Relaxed structures from a DFT study of the reaction H* + H* → H2(g) (recombinative desorption) at the two atoms of one dimer (Si-H and Si-H) on otherwise clean Si(001)-2×1, with one Sb atom in the nearest like top site that isn't bonded to the site

They can include metastable forms and reference structures, such as a clean host or a free molecule. Learned potentials proposed many of the starting structures, and made any amorphous part.

A slab (H34SbSi111, net moment 1 μB), relaxed in r2SCAN+rVV10 with the first 64 atoms held:
146
Lattice="15.3748 0 0 0 15.3748 0 0 0 22.5" pbc="T T F"
H 1.922 0.789 6
H 5.766 0.789 6
H 9.609 0.789 6
H 13.453 0.789 6
H 1.922 3.055 6
H 5.766 3.055 6
H 9.609 3.055 6
H 13.453 3.055 6
H 1.922 4.633 6
H 5.766 4.633 6
H 9.609 4.633 6
H 13.453 4.633 6
H 1.922 6.899 6
H 5.766 6.899 6
H 9.609 6.899 6
H 13.453 6.899 6
H 1.922 8.476 6
H 5.766 8.476 6
H 9.609 8.476 6
H 13.453 8.476 6
H 1.922 10.742 6
H 5.766 10.742 6
H 9.609 10.742 6
H 13.453 10.742 6
H 1.922 12.32 6
H 5.766 12.32 6
H 9.609 12.32 6
H 13.453 12.32 6
H 1.922 14.586 6
H 5.766 14.586 6
H 9.609 14.586 6
H 13.453 14.586 6
Si 1.922 1.922 6.968
Si 5.766 1.922 6.968
Si 9.609 1.922 6.968
Si 13.453 1.922 6.968
Si 1.922 5.766 6.968
Si 5.766 5.766 6.968
Si 9.609 5.766 6.968
Si 13.453 5.766 6.968
Si 1.922 9.609 6.968
Si 5.766 9.609 6.968
Si 9.609 9.609 6.968
Si 13.453 9.609 6.968
Si 1.922 13.453 6.968
Si 5.766 13.453 6.968
Si 9.609 13.453 6.968
Si 13.453 13.453 6.968
Si 0 1.922 8.327
Si 3.844 1.922 8.327
Si 7.687 1.922 8.327
Si 11.531 1.922 8.327
Si 0 5.766 8.327
Si 3.844 5.766 8.327
Si 7.687 5.766 8.327
Si 11.531 5.766 8.327
Si 0 9.609 8.327
Si 3.844 9.609 8.327
Si 7.687 9.609 8.327
Si 11.531 9.609 8.327
Si 0 13.453 8.327
Si 3.844 13.453 8.327
Si 7.687 13.453 8.327
Si 11.531 13.453 8.327
Si 3.865 -0.001 9.686
Si 7.632 0.002 9.688
Si 11.544 -0.001 9.687
Si 3.905 3.842 9.68
Si 7.666 3.843 9.685
Si 11.583 3.845 9.686
Si 15.356 3.844 9.685
Si 3.863 7.688 9.684
Si 7.636 7.685 9.684
Si 11.555 7.687 9.681
Si 15.316 7.689 9.678
Si 3.901 11.533 9.677
Si 7.672 11.532 9.685
Si 11.589 11.53 9.686
Si 15.353 11.531 9.687
Si 15.315 15.373 9.678
Si 1.893 -0.001 10.939
Si 1.952 3.843 10.939
Si 1.893 7.688 10.939
Si 9.595 7.673 10.946
Si 1.95 11.532 10.939
Si 9.583 0.008 10.962
Si 9.627 3.85 10.951
Si 9.634 11.525 10.952
Si 5.742 0.003 11.146
Si 5.787 3.839 11.14
Si 13.474 3.846 11.138
Si 5.744 7.687 11.134
Si 13.434 7.696 11.134
Si 5.786 11.54 11.128
Si 13.475 11.528 11.147
Si 13.429 15.365 11.131
Si 1.924 1.921 12.266
Si 9.578 1.938 12.28
Si 1.923 5.766 12.266
Si 9.609 5.758 12.277
Si 1.92 9.611 12.266
Si 9.642 9.596 12.258
Si 9.61 13.45 12.282
Si 1.921 13.453 12.266
Si 13.471 1.913 12.529
Si 5.76 5.766 12.54
Si 13.461 5.772 12.536
Si 5.749 9.62 12.526
Si 5.763 13.451 12.55
Si 5.772 1.921 12.56
Si 13.443 9.609 12.558
Si 13.452 13.453 12.553
Si 7.789 9.59 13.743
Si 0.111 1.81 13.802
Si 7.808 1.841 13.797
Si 11.439 1.947 13.764
Si 3.739 2.029 13.802
Si 3.738 5.658 13.8
Si 7.8 5.793 13.759
Si 11.427 5.784 13.769
Si 0.107 5.876 13.799
Si 0.103 9.502 13.799
Si 3.735 9.723 13.8
Si 11.405 9.665 13.801
Si 3.736 13.347 13.802
Si 11.428 13.339 13.819
Si 0.107 13.559 13.803
Si 7.786 13.556 13.814
Si 2.852 0.002 14.537
Si 0.986 3.844 14.534
Si 2.857 7.689 14.532
Si 0.991 11.529 14.536
Si 8.727 11.563 14.537
Si 10.495 15.34 14.548
Si 10.821 3.858 14.961
Si 8.425 7.702 14.986
Si 10.831 7.711 14.99
Si 8.276 0.007 15.234
Si 10.938 11.506 15.246
Si 3.211 3.844 15.258
Si 0.634 7.689 15.256
Si 3.215 11.534 15.264
Si 0.628 15.372 15.264
Sb 8.22 3.84 15.436
H 7.862 7.713 16.367
H 11.348 7.689 16.39

A slab (H34SbSi111, net moment 1 μB), relaxed in r2SCAN+rVV10 with the first 64 atoms held:
146
Lattice="15.3748 0 0 0 15.3748 0 0 0 25" pbc="T T F"
H 1.922 0.789 6
H 5.766 0.789 6
H 9.609 0.789 6
H 13.453 0.789 6
H 1.922 3.055 6
H 5.766 3.055 6
H 9.609 3.055 6
H 13.453 3.055 6
H 1.922 4.633 6
H 5.766 4.633 6
H 9.609 4.633 6
H 13.453 4.633 6
H 1.922 6.899 6
H 5.766 6.899 6
H 9.609 6.899 6
H 13.453 6.899 6
H 1.922 8.476 6
H 5.766 8.476 6
H 9.609 8.476 6
H 13.453 8.476 6
H 1.922 10.742 6
H 5.766 10.742 6
H 9.609 10.742 6
H 13.453 10.742 6
H 1.922 12.32 6
H 5.766 12.32 6
H 9.609 12.32 6
H 13.453 12.32 6
H 1.922 14.586 6
H 5.766 14.586 6
H 9.609 14.586 6
H 13.453 14.586 6
Si 1.922 1.922 6.968
Si 5.766 1.922 6.968
Si 9.609 1.922 6.968
Si 13.453 1.922 6.968
Si 1.922 5.766 6.968
Si 5.766 5.766 6.968
Si 9.609 5.766 6.968
Si 13.453 5.766 6.968
Si 1.922 9.609 6.968
Si 5.766 9.609 6.968
Si 9.609 9.609 6.968
Si 13.453 9.609 6.968
Si 1.922 13.453 6.968
Si 5.766 13.453 6.968
Si 9.609 13.453 6.968
Si 13.453 13.453 6.968
Si 0 1.922 8.327
Si 3.844 1.922 8.327
Si 7.687 1.922 8.327
Si 11.531 1.922 8.327
Si 0 5.766 8.327
Si 3.844 5.766 8.327
Si 7.687 5.766 8.327
Si 11.531 5.766 8.327
Si 0 9.609 8.327
Si 3.844 9.609 8.327
Si 7.687 9.609 8.327
Si 11.531 9.609 8.327
Si 0 13.453 8.327
Si 3.844 13.453 8.327
Si 7.687 13.453 8.327
Si 11.531 13.453 8.327
Si 3.865 0 9.686
Si 7.632 0.002 9.688
Si 11.544 -0.001 9.688
Si 3.905 3.842 9.68
Si 7.665 3.844 9.684
Si 11.583 3.845 9.685
Si 15.356 3.844 9.685
Si 3.863 7.688 9.684
Si 7.636 7.685 9.685
Si 11.555 7.687 9.681
Si 15.316 7.689 9.678
Si 3.901 11.533 9.677
Si 7.671 11.532 9.684
Si 11.588 11.53 9.686
Si 15.352 11.531 9.687
Si 15.315 15.373 9.678
Si 1.893 0 10.939
Si 1.952 3.843 10.939
Si 9.627 3.85 10.95
Si 1.893 7.688 10.939
Si 9.595 7.674 10.946
Si 1.949 11.532 10.938
Si 9.584 0.007 10.962
Si 9.634 11.525 10.951
Si 5.742 0.002 11.146
Si 5.787 3.838 11.14
Si 13.474 3.846 11.137
Si 5.743 7.687 11.134
Si 13.433 7.696 11.134
Si 5.786 11.54 11.128
Si 13.475 11.528 11.147
Si 13.429 15.365 11.132
Si 1.924 1.921 12.266
Si 9.578 1.939 12.279
Si 1.923 5.766 12.266
Si 9.609 5.758 12.276
Si 1.92 9.61 12.266
Si 9.641 9.597 12.258
Si 9.61 13.449 12.283
Si 1.921 13.453 12.266
Si 13.471 1.913 12.529
Si 5.759 5.765 12.54
Si 13.461 5.772 12.536
Si 5.749 9.62 12.526
Si 5.763 13.45 12.55
Si 5.771 1.921 12.56
Si 13.442 9.609 12.559
Si 13.451 13.453 12.554
Si 7.788 9.591 13.744
Si 0.11 1.81 13.803
Si 7.808 1.841 13.796
Si 11.438 1.946 13.764
Si 3.739 2.029 13.802
Si 3.738 5.658 13.8
Si 7.799 5.793 13.758
Si 11.426 5.784 13.768
Si 0.107 5.876 13.799
Si 0.103 9.502 13.798
Si 3.735 9.723 13.8
Si 11.404 9.666 13.802
Si 3.735 13.346 13.803
Si 11.427 13.337 13.821
Si 0.107 13.559 13.803
Si 7.785 13.555 13.814
Si 2.851 0.001 14.537
Si 0.986 3.845 14.534
Si 2.856 7.689 14.532
Si 0.991 11.529 14.536
Si 8.726 11.563 14.539
Si 10.494 15.339 14.546
Si 10.818 3.858 14.96
Si 8.425 7.702 14.985
Si 10.83 7.712 14.989
Si 8.276 0.008 15.236
Si 3.211 3.844 15.259
Si 0.633 7.69 15.257
Si 3.215 11.533 15.265
Si 10.937 11.505 15.251
Si 0.628 15.372 15.264
Sb 8.216 3.84 15.436
H 7.862 7.712 16.367
H 11.347 7.688 16.389
